Relaxed structures from a DFT study of a 5-layer stack of WSe2 in AbA BaB AcA CbC BcB stacking; sites lettered from the bottom, anions in capitals

They can include metastable forms, forms that only their symmetry keeps from distorting, and reference structures, such as a clean host or a free molecule. Many lattices were held, and may come from another functional.

A free-standing sheet (10 Se and 5 W atoms), relaxed in r2SCAN+rVV10:
15
Lattice="2.8606 -1.6516 0 2.8606 1.6516 0 0 0 44" pbc="T T F"
Se 0 0 7.121
W 1.907 0 8.788
Se 0 0 10.456
Se 1.907 0 13.724
W 0 0 15.392
Se 1.907 0 17.06
Se 0 0 20.333
W 3.814 0 22
Se 0 0 23.669
Se 3.814 0 26.941
W 1.907 0 28.608
Se 3.814 0 30.277
Se 1.907 0 33.543
W 3.814 0 35.211
Se 1.907 0 36.878

A free-standing sheet (10 Se and 5 W atoms), relaxed in rev-vdW-DF2:
15
Lattice="2.857 -1.6495 0 2.857 1.6495 0 0 0 44" pbc="T T F"
Se 0 0 7.197
W 1.905 0 8.883
Se 0 0 10.572
Se 1.905 0 13.749
W 0 0 15.438
Se 1.905 0 17.126
Se 0 0 20.313
W 3.809 0 22
Se 0 0 23.689
Se 3.809 0 26.874
W 1.905 0 28.562
Se 3.809 0 30.251
Se 1.905 0 33.428
W 3.809 0 35.117
Se 1.905 0 36.803

A free-standing sheet (10 Se and 5 W atoms), relaxed in optB86b-vdW:
15
Lattice="2.855 -1.6483 0 2.855 1.6483 0 0 0 44" pbc="T T F"
Se 0 0 7.171
W 1.903 0 8.858
Se 0 0 10.547
Se 1.903 0 13.735
W 0 0 15.425
Se 1.903 0 17.114
Se 0 0 20.312
W 3.807 0 22
Se 0 0 23.69
Se 3.807 0 26.887
W 1.903 0 28.575
Se 3.807 0 30.265
Se 1.903 0 33.452
W 3.807 0 35.141
Se 1.903 0 36.828

A free-standing sheet (10 Se and 5 W atoms), relaxed in LDA:
15
Lattice="2.8167 -1.6262 0 2.8167 1.6262 0 0 0 44" pbc="T T F"
Se 0 0 7.481
W 1.878 0 9.152
Se 0 0 10.825
Se 1.878 0 13.892
W 0 0 15.565
Se 1.878 0 17.239
Se 0 0 20.329
W 3.756 0 22
Se 0 0 23.674
Se 3.756 0 26.762
W 1.878 0 28.434
Se 3.756 0 30.108
Se 1.878 0 33.173
W 3.756 0 34.847
Se 1.878 0 36.517
